Relaxed structures from a DFT study of gaseous Rh(NH2)2; name: diamidorhodium

They can include metastable forms and fragments. An ion may have rearranged or come apart. Learned potentials proposed many of the starting structures.

The neutral form of Rh(NH2)2 (4 H, 2 N and 1 Rh atoms, doublet), relaxed in ωB97X-D3(BJ):
7
pbc="F F F"
Rh 0.453 -0.129 -0.561
N -1.113 -1.113 -0.843
H -1.98 -0.659 -1.105
H -1.327 -1.933 -0.287
N 1.303 1.059 0.606
H 1.657 0.752 1.505
H 1.006 2.025 0.684

The cation of Rh(NH2)2 (4 H, 2 N and 1 Rh atoms, charge +1, singlet), relaxed in ωB97X-D3(BJ):
7
pbc="F F F"
Rh 0.659 -0.244 -0.684
N -1.003 -0.993 -0.771
H -1.806 -0.486 -1.134
H -1.279 -1.768 -0.172
N 1.152 0.938 0.616
H 1.401 0.636 1.555
H 0.876 1.917 0.589

The anion of Rh(NH2)2 (4 H, 2 N and 1 Rh atoms, charge -1, triplet), relaxed in ωB97X-D3(BJ):
7
pbc="F F F"
Rh 0.032 -0.008 -0.043
N -1.328 -1.237 -0.847
H -2.142 -0.945 -1.371
H -1.422 -2.222 -0.643
N 1.391 1.222 0.762
H 2.097 0.957 1.436
H 1.372 2.232 0.706
